Relaxed point defects in Lu2Ge2O7 (Fd-3m)

Each is one defect in a periodic cell, named by the atoms that it adds and removes. Nearby atoms may have rearranged, and its site needn't be the most stable one. Unless it was free, the lattice is the bulk crystal's, which may come from another functional.

One interstitial Ru atom (Ge16Lu16O56Ru, charge +2), loosely relaxed in r2SCAN:
89
Lattice="0 9.8151 0 -9.8151 0 0 0 0 9.8151" pbc="T T T"
O -6.125 3.678 0.756
O -1.23 8.601 0.756
O -8.57 3.209 1.141
O -1.7 6.16 1.142
O -6.581 1.234 1.231
O -3.68 1.226 1.225
O -0.773 1.223 1.212
O -3.691 4.135 1.209
O -8.585 6.136 1.242
O -5.681 6.141 1.214
O -3.675 8.144 1.229
O -8.583 9.042 1.216
O -6.132 8.591 1.65
O -1.168 3.753 1.739
Ge -9.632 2.314 2.321
Ge -2.593 5.087 2.316
Lu -4.943 2.427 2.422
Lu -7.307 4.917 2.426
Lu -9.807 7.412 2.425
Ge -4.939 7.391 2.438
Ge -7.332 9.782 2.439
Lu -2.477 9.782 2.426
O -8.558 1.138 3.205
O -3.766 6.166 3.203
O -8.852 3.578 3.594
O -1.328 5.851 3.588
O -6.118 0.759 3.673
O -1.146 1.704 3.741
O -6.095 3.682 3.68
O -3.186 3.766 3.731
O -6.148 6.612 3.671
O -8.11 8.574 3.673
O -4.148 8.605 3.673
O -1.225 8.622 3.68
Ru -1.09 3.803 3.833
O -3.684 1.227 4.131
O -8.555 6.169 4.123
Lu -7.303 2.425 4.916
Lu -4.935 4.937 4.93
Ge -7.325 7.397 4.909
Lu -2.482 7.415 4.913
Lu -9.785 9.783 4.931
Ge -4.918 9.803 4.913
Ge -2.583 2.319 5.093
Ge -9.588 5.131 5.137
O -6.129 8.593 5.691
O -1.311 3.589 5.896
O -8.586 1.244 6.135
O -5.676 1.217 6.138
O -3.765 3.213 6.148
O -6.595 6.132 6.129
O -3.662 6.136 6.135
O -8.588 8.126 6.131
O -3.688 9.045 6.136
O -1.695 1.139 6.153
O -8.546 4.124 6.171
O -0.782 6.175 6.168
O -6.144 3.677 6.608
O -1.23 8.576 6.609
Lu -9.802 2.427 7.42
Ge -4.937 2.444 7.384
Ge -7.324 4.911 7.396
Lu -2.479 4.919 7.419
Ge -9.811 7.397 7.396
Lu -4.91 7.363 7.357
Lu -7.358 9.812 7.358
Ge -2.463 9.783 7.385
O -3.671 1.236 8.134
O -8.592 6.13 8.126
O -1.229 0.758 8.596
O -6.131 1.656 8.587
O -8.111 3.676 8.576
O -4.15 3.679 8.593
O -1.226 3.681 8.633
O -6.13 5.696 8.588
O -1.232 6.611 8.575
O -9.027 8.592 8.589
O -6.135 8.586 8.584
O -3.252 8.591 8.586
O -8.579 1.214 9.043
O -3.692 6.143 9.042
Ge -7.334 2.442 9.783
Lu -2.484 2.424 9.774
Lu -9.789 4.935 9.787
Ge -4.922 4.918 9.798
Lu -7.361 7.361 9.808
Ge -2.466 7.39 9.783
Ge -9.805 9.801 9.8
Lu -4.91 9.811 9.808

One interstitial Ru atom (Ge16Lu16O56Ru, charge +4), loosely relaxed in r2SCAN:
89
Lattice="0 9.8151 0 -9.8151 0 0 0 0 9.8151" pbc="T T T"
Ge -7.407 2.407 0.007
O -1.227 8.588 0.737
O -6.025 3.789 0.896
O -3.628 4.301 1.141
O -5.513 6.187 1.141
O -3.686 1.239 1.2
O -0.776 1.207 1.2
O -8.577 6.128 1.2
O -1.622 6.151 1.178
O -3.664 8.192 1.178
O -8.608 9.038 1.2
O -6.636 1.231 1.252
O -8.584 3.179 1.252
O -1.2 3.649 1.637
O -6.166 8.615 1.636
Lu -2.406 0.003 2.39
Ge -0.032 2.388 2.446
Ge -2.245 4.918 2.41
Lu -9.812 7.409 2.39
Ge -4.897 7.57 2.41
Ge -7.426 9.782 2.446
Lu -5.01 2.114 2.535
Lu -7.7 4.805 2.535
Ru -4.941 4.874 2.452
O -3.629 6.186 3.028
O -8.637 1.177 3.24
O -3.384 3.791 3.538
O -6.025 6.43 3.538
O -1.313 1.702 3.64
O -6.112 3.703 3.628
O -8.113 8.501 3.64
O -6.198 0.701 3.715
O -9.113 3.616 3.715
O -1.201 5.692 3.681
O -4.122 8.613 3.681
O -1.231 8.583 3.653
O -3.732 1.227 4.154
O -8.587 6.082 4.154
Lu -7.401 2.414 4.922
Ge -2.489 2.403 4.926
Ge -0.034 4.885 4.941
Ge -7.411 7.325 4.926
Ge -4.929 9.781 4.941
Lu -0.024 9.79 4.91
Lu -2.418 7.396 4.951
Lu -5.012 4.801 5.216
O -1.314 3.69 5.628
O -6.124 8.5 5.629
O -8.601 1.214 6.115
O -1.686 1.211 6.12
O -3.736 3.174 6.098
O -6.64 6.079 6.097
O -3.684 6.13 6.094
O -0.778 6.129 6.124
O -8.603 8.129 6.12
O -3.686 9.037 6.124
O -5.723 1.174 6.154
O -8.64 4.091 6.154
O -6.199 3.616 6.628
O -1.237 8.577 6.567
Lu -2.404 4.936 7.33
Lu -4.878 7.409 7.329
Ge -0.012 7.361 7.341
Ge -2.453 9.802 7.341
Ge -4.93 2.388 7.362
Lu -0.025 2.418 7.352
Ge -7.427 4.885 7.362
Lu -7.397 9.791 7.352
O -3.685 1.205 8.106
O -8.609 6.13 8.105
O -4.122 3.65 8.527
O -6.165 5.693 8.527
O -1.236 0.761 8.566
O -6.123 1.703 8.645
O -8.111 3.692 8.646
O -1.23 3.672 8.561
O -1.228 6.59 8.556
O -9.053 8.578 8.566
O -6.142 8.584 8.561
O -3.225 8.586 8.556
O -8.602 1.213 9.018
O -3.663 6.151 8.952
Ge -4.897 4.918 9.573
Lu -4.879 0.004 9.733
Lu -2.42 2.377 9.748
Lu -9.81 4.935 9.733
Lu -7.438 7.393 9.749
Ge -2.442 7.373 9.771
Ge -0.01 9.805 9.783

One interstitial Ru atom (Ge16Lu16O56Ru), loosely relaxed in r2SCAN:
89
Lattice="0 9.8151 0 -9.8151 0 0 0 0 9.8151" pbc="T T T"
O -6.097 3.649 0.612
O -1.255 8.566 0.787
O -3.698 1.065 1.183
O -0.775 1.224 1.22
O -6.631 1.251 1.233
O -8.54 3.195 1.244
O -8.742 6.119 1.192
O -1.775 6.05 1.162
O -3.77 8.039 1.158
O -8.601 9.037 1.223
O -3.397 3.582 1.49
O -6.217 6.408 1.479
O -1.015 3.763 1.726
O -6.064 8.786 1.722
Ru -4.945 4.862 1.811
Lu -0.012 7.378 2.448
Ge -7.39 0.017 2.458
Lu -2.437 0.001 2.451
Lu -4.956 2.259 2.456
Ge -9.79 2.433 2.458
Ge -2.342 4.814 2.488
Lu -7.549 4.884 2.487
Ge -5.002 7.472 2.488
O -3.728 6.095 3.098
O -8.609 1.207 3.243
O -6.182 0.764 3.731
O -1.245 1.684 3.659
O -9.048 3.636 3.739
O -6.146 3.664 3.659
O -1.196 5.726 3.676
O -8.139 8.568 3.662
O -4.095 8.62 3.672
O -1.221 8.599 3.691
O -3.103 3.831 3.894
O -6.002 6.701 3.884
O -3.693 1.258 4.127
O -8.564 6.125 4.138
Lu -9.812 0.007 4.915
Ge -4.912 0.018 4.911
Lu -7.347 2.467 4.93
Ge -2.434 2.455 4.925
Ge -9.801 4.903 4.918
Lu -4.911 4.896 4.896
Ge -7.362 7.383 4.929
Lu -2.444 7.372 4.902
O -1.168 3.65 5.711
O -6.164 8.647 5.705
O -8.585 1.231 6.135
O -5.677 1.243 6.128
O -1.673 1.203 6.121
O -8.573 4.139 6.135
O -3.679 6.135 6.076
O -0.763 6.129 6.124
O -8.613 8.145 6.124
O -3.687 9.053 6.12
O -3.665 3.188 6.154
O -6.625 6.152 6.159
O -6.114 3.701 6.617
O -1.256 8.56 6.571
Ge -4.901 2.427 7.345
Ge -7.386 4.915 7.347
Lu -2.402 4.886 7.261
Lu -4.93 7.411 7.258
Lu -7.372 0.011 7.379
Lu -9.803 2.444 7.379
Ge -0.009 7.365 7.356
Ge -2.452 9.806 7.353
O -3.679 1.214 8.115
O -8.598 6.139 8.118
O -4.051 3.654 8.527
O -6.161 5.753 8.536
O -1.212 0.741 8.567
O -6.142 1.662 8.566
O -1.273 3.637 8.573
O -8.146 3.677 8.575
O -1.19 6.598 8.597
O -6.181 8.537 8.568
O -9.074 8.606 8.569
O -3.218 8.623 8.592
O -3.607 6.208 8.748
O -8.595 1.224 9.049
Ge -4.805 5.002 9.44
Lu -2.474 2.348 9.788
Ge -7.358 2.453 9.802
Lu -0.059 4.884 9.788
Lu -7.464 7.342 9.793
Ge -2.473 7.344 9.786
Lu -4.932 9.747 9.783
Ge -0.012 9.806 9.813

One interstitial Ru atom (Ge16Lu16O56Ru, charge -2), loosely relaxed in r2SCAN:
89
Lattice="0 9.8151 0 -9.8151 0 0 0 0 9.8151" pbc="T T T"
Lu -7.363 7.363 0
Lu -2.369 2.487 0.172
O -1.237 8.648 0.738
O -6.13 3.7 0.753
O -0.604 1.255 1.095
O -6.602 1.211 1.194
O -3.734 1.176 1.17
O -8.53 3.271 1.195
O -3.727 4.257 1.181
O -8.568 6.111 1.21
O -5.691 6.17 1.216
O -3.746 8.167 1.159
O -8.571 9.021 1.224
O -1.703 6.342 1.256
O -1.315 3.992 1.419
O -6.155 8.589 1.656
Ge -9.549 2.372 2.405
Ge -2.551 5.143 2.356
Lu -9.796 7.36 2.426
Ge -4.92 7.433 2.431
Ge -7.32 9.809 2.444
Lu -2.429 0.033 2.479
Lu -4.731 2.49 2.535
Lu -7.326 4.909 2.463
Ru -1.788 2.816 3.113
O -8.44 1.234 3.24
O -3.656 6.338 3.207
O -3.485 3.99 3.592
O -6.128 0.744 3.682
O -8.843 3.741 3.741
O -6.13 3.655 3.682
O -1.237 5.64 3.67
O -6.132 6.599 3.671
O -1.234 8.405 3.672
O -8.112 8.584 3.68
O -4.169 8.647 3.668
O -1.143 1.019 3.757
O -8.612 6.174 4.142
O -3.806 1.253 4.297
Lu -7.342 2.445 4.917
Ge -9.811 4.883 4.91
Lu -4.942 4.925 4.91
Ge -7.364 7.347 4.904
Lu -2.476 7.36 4.925
Lu -9.791 9.659 4.93
Ge -4.945 9.803 4.933
Ge -2.498 2.374 5.169
O -6.138 8.566 5.688
O -1.164 3.741 5.877
O -8.612 1.201 6.108
O -6.594 6.135 6.132
O -0.765 6.172 6.112
O -3.681 9.021 6.149
O -5.727 1.213 6.186
O -3.709 3.272 6.189
O -8.561 4.149 6.161
O -3.694 6.11 6.153
O -8.547 8.094 6.174
O -1.663 1.233 6.277
O -6.126 3.689 6.602
O -1.225 8.582 6.61
Lu -7.366 0.012 7.352
Lu -9.802 2.446 7.378
Ge -4.915 2.46 7.397
Ge -7.361 4.909 7.358
Lu -2.44 4.908 7.398
Ge -0.002 7.346 7.359
Lu -4.905 7.362 7.36
Ge -2.46 9.809 7.4
O -3.71 1.211 8.116
O -8.588 6.134 8.126
O -1.223 0.744 8.591
O -6.127 1.693 8.592
O -8.118 3.688 8.594
O -4.151 3.701 8.589
O -1.222 3.654 8.591
O -6.145 5.703 8.574
O -1.233 6.598 8.592
O -9.031 8.567 8.582
O -6.155 8.577 8.566
O -3.249 8.589 8.565
O -8.532 1.212 8.991
O -3.688 6.169 9.029
Lu -4.93 0.022 9.788
Ge -7.321 2.458 9.803
Lu -9.805 4.92 9.778
Ge -4.93 4.933 9.79
Ge -2.473 7.433 9.801
Ge -9.788 9.802 9.774

One interstitial Ru atom (Ge16Lu16O56Ru, charge -1, atomic moments summing to 1 μB), loosely relaxed in r2SCAN:
89
Lattice="0 9.8151 0 -9.8151 0 0 0 0 9.8151" pbc="T T T"
Lu -2.437 2.475 0.06
O -1.244 8.65 0.748
O -6.13 3.702 0.755
O -0.637 1.339 1.1
O -6.601 1.239 1.216
O -3.711 1.164 1.193
O -8.531 3.303 1.205
O -3.732 4.248 1.174
O -8.562 6.115 1.204
O -5.698 6.17 1.219
O -1.688 6.299 1.244
O -3.745 8.129 1.159
O -8.587 9.051 1.241
O -1.342 3.913 1.474
O -6.15 8.602 1.661
Ge -2.529 5.094 2.376
Lu -9.775 7.343 2.442
Ge -4.929 7.414 2.437
Lu -2.477 9.672 2.428
Ge -7.329 0.001 2.455
Ge -9.525 2.453 2.453
Lu -4.843 2.477 2.466
Lu -7.311 4.941 2.462
Ru -1.881 2.535 3.02
O -3.662 6.298 3.218
O -8.458 1.248 3.258
O -3.43 3.913 3.564
O -6.126 0.76 3.681
O -1.196 0.882 3.715
O -8.856 3.749 3.732
O -6.131 3.67 3.682
O -1.23 5.616 3.675
O -6.128 6.605 3.675
O -1.217 8.349 3.687
O -8.105 8.588 3.687
O -4.157 8.651 3.66
O -8.597 6.176 4.148
O -3.806 1.34 4.267
Ge -4.915 0.025 4.919
Lu -7.332 2.456 4.936
Ge -9.806 4.904 4.913
Lu -4.915 4.923 4.891
Lu -2.461 7.342 4.944
Ge -7.347 7.36 4.915
Lu -9.777 9.645 4.943
Ge -2.453 2.453 5.191
O -6.117 8.588 5.678
O -1.174 3.749 5.861
O -8.607 1.207 6.112
O -6.582 6.14 6.131
O -0.757 6.175 6.124
O -3.665 9.051 6.134
O -5.709 1.226 6.183
O -3.7 3.303 6.188
O -8.565 4.158 6.157
O -3.701 6.115 6.158
O -8.532 8.1 6.189
O -1.648 1.25 6.263
O -6.128 3.694 6.602
O -1.217 8.588 6.615
Lu -4.915 7.377 7.346
Lu -7.362 0.02 7.358
Ge -2.45 0.002 7.391
Lu -9.784 2.456 7.387
Ge -4.919 2.472 7.391
Ge -7.36 4.922 7.36
Lu -2.443 4.94 7.408
Ge -9.805 7.36 7.374
O -3.69 1.238 8.118
O -8.589 6.14 8.138
O -1.224 0.76 8.594
O -6.12 1.695 8.6
O -8.118 3.694 8.592
O -4.149 3.702 8.589
O -1.223 3.67 8.588
O -6.143 5.71 8.576
O -1.229 6.605 8.593
O -9.042 8.588 8.602
O -6.15 8.588 8.57
O -3.243 8.602 8.57
O -8.537 1.226 9.011
O -3.685 6.17 9.022
Ge -9.801 0.025 9.805
Lu -4.929 0.02 9.791
Ge -7.329 2.472 9.8
Ge -4.928 4.944 9.791
Lu -0.014 4.923 9.805
Lu -7.374 7.376 9.804
Ge -2.468 7.414 9.791

One interstitial Ru atom (Ge16Lu16O56Ru, charge +1, atomic moments summing to 1 μB), loosely relaxed in r2SCAN:
89
Lattice="0 9.8151 0 -9.8151 0 0 0 0 9.8151" pbc="T T T"
Lu -7.351 7.372 0.015
O -6.15 3.691 0.758
O -1.219 8.585 0.76
O -6.587 1.22 1.214
O -3.67 1.234 1.234
O -0.775 1.188 1.165
O -8.57 3.211 1.247
O -3.737 4.158 1.164
O -8.592 6.131 1.23
O -5.682 6.139 1.237
O -1.679 6.182 1.227
O -3.693 8.124 1.21
O -8.584 9.064 1.242
O -1.292 3.657 1.472
O -6.13 8.594 1.675
Ge -9.711 2.251 2.323
Ge -2.623 5.052 2.285
Lu -4.957 2.44 2.432
Lu -2.461 9.75 2.44
Lu -7.342 4.932 2.453
Lu -9.792 7.38 2.472
Ge -4.921 7.388 2.452
Ge -7.332 9.805 2.455
O -8.509 1.252 3.237
O -3.677 6.188 3.225
Ru -1.335 3.612 3.586
O -3.447 3.668 3.611
O -6.129 0.759 3.684
O -1.212 1.3 3.676
O -6.166 3.684 3.684
O -6.102 6.614 3.695
O -8.103 8.611 3.7
O -4.144 8.587 3.685
O -1.221 8.553 3.685
O -9.044 3.781 3.754
O -1.117 5.887 3.787
O -3.735 1.187 4.127
O -8.486 6.184 4.168
Lu -7.34 2.457 4.936
Lu -4.928 4.914 4.915
Ge -7.31 7.396 4.936
Lu -2.433 7.38 4.928
Lu -9.791 9.756 4.927
Ge -4.924 9.795 4.917
Ge -2.587 2.25 5.015
Ge -9.672 5.094 5.049
O -1.151 3.789 5.688
O -6.114 8.602 5.713
O -8.588 1.229 6.133
O -5.678 1.24 6.132
O -3.675 6.13 6.128
O -3.663 9.064 6.137
O -1.666 1.249 6.206
O -3.66 3.211 6.152
O -8.53 4.176 6.189
O -6.556 6.154 6.157
O -0.735 6.189 6.232
O -8.552 8.135 6.167
O -6.109 3.696 6.606
O -1.203 8.612 6.617
Lu -7.346 0.016 7.374
Lu -9.784 2.458 7.38
Ge -4.915 2.454 7.373
Ge -7.327 4.933 7.393
Lu -2.45 4.933 7.379
Ge -9.783 7.396 7.41
Lu -4.89 7.372 7.369
Ge -2.449 9.804 7.387
O -3.689 1.221 8.132
O -8.564 6.152 8.164
O -1.219 0.759 8.587
O -6.133 1.683 8.587
O -8.115 3.696 8.611
O -4.147 3.692 8.569
O -1.222 3.684 8.558
O -6.124 5.711 8.596
O -1.209 6.613 8.618
O -9.006 8.602 8.605
O -6.126 8.592 8.594
O -3.228 8.593 8.589
O -8.588 1.24 9.041
O -3.67 6.14 9.038
Lu -4.904 0.009 9.814
Lu -2.473 2.439 9.763
Ge -7.348 2.454 9.806
Lu -9.805 4.913 9.794
Ge -4.934 4.923 9.786
Ge -2.453 7.386 9.798
Ge -9.802 9.795 9.795

One interstitial Ru atom (Ge16Lu16O56Ru, charge +3, atomic moments summing to 1 μB), loosely relaxed in r2SCAN:
89
Lattice="0 9.8151 0 -9.8151 0 0 0 0 9.8151" pbc="T T T"
Ge -7.385 2.43 0.012
O -1.224 8.591 0.734
O -6.043 3.771 0.847
O -3.592 4.281 1.105
O -5.534 6.223 1.105
O -3.699 1.249 1.212
O -0.78 1.21 1.2
O -8.566 6.115 1.213
O -1.612 6.155 1.174
O -3.66 8.203 1.174
O -8.605 9.034 1.2
O -6.637 1.233 1.256
O -8.581 3.178 1.256
O -1.186 3.657 1.638
O -6.158 8.628 1.638
Lu -2.417 0.01 2.394
Ge -0.032 2.391 2.447
Ru -4.908 4.907 2.421
Ge -2.251 4.921 2.408
Lu -9.805 7.398 2.394
Ge -4.894 7.564 2.408
Ge -7.423 9.783 2.447
Lu -5.036 2.153 2.55
Lu -7.661 4.778 2.55
O -3.593 6.222 3.049
O -8.644 1.17 3.237
O -1.311 1.692 3.639
O -3.335 3.772 3.558
O -6.043 6.479 3.557
O -8.122 8.504 3.639
O -1.237 8.578 3.65
O -6.204 0.691 3.72
O -9.123 3.611 3.719
O -6.188 3.626 3.704
O -1.188 5.692 3.674
O -4.123 8.627 3.674
O -3.741 1.233 4.152
O -8.582 6.074 4.151
Lu -7.423 2.392 4.935
Ge -2.497 2.429 4.9
Ge -0.032 4.883 4.938
Ge -7.386 7.317 4.9
Lu -2.44 7.374 4.925
Ge -4.931 9.782 4.938
Lu -0.028 9.787 4.914
Lu -5.035 4.778 5.181
O -1.311 3.691 5.637
O -6.124 8.503 5.637
O -8.628 1.187 6.144
O -1.7 1.22 6.111
O -3.741 3.176 6.096
O -6.638 6.073 6.096
O -3.698 6.115 6.084
O -0.78 6.131 6.12
O -8.594 8.114 6.111
O -3.684 9.034 6.121
O -5.722 1.169 6.159
O -8.645 4.092 6.159
O -6.206 3.609 6.638
O -1.236 8.579 6.562
Lu -2.415 4.934 7.322
Lu -4.88 7.399 7.322
Ge -0.005 7.363 7.335
Ge -2.452 9.809 7.336
Ge -4.932 2.39 7.362
Lu -0.027 2.418 7.36
Ge -7.424 4.883 7.362
Lu -7.397 9.788 7.359
O -3.683 1.21 8.111
O -8.604 6.132 8.111
O -4.122 3.656 8.517
O -6.159 5.692 8.516
O -1.235 0.768 8.566
O -6.124 1.692 8.641
O -8.122 3.691 8.641
O -1.236 3.68 8.566
O -1.223 6.596 8.553
O -9.046 8.579 8.566
O -6.135 8.578 8.566
O -3.219 8.591 8.553
O -3.66 6.155 8.942
O -8.595 1.219 9.032
Ge -4.894 4.92 9.579
Lu -4.879 0.008 9.743
Lu -9.806 4.935 9.742
Lu -2.438 2.408 9.772
Lu -7.407 7.376 9.772
Ge -2.441 7.374 9.77
Ge -0.005 9.809 9.783
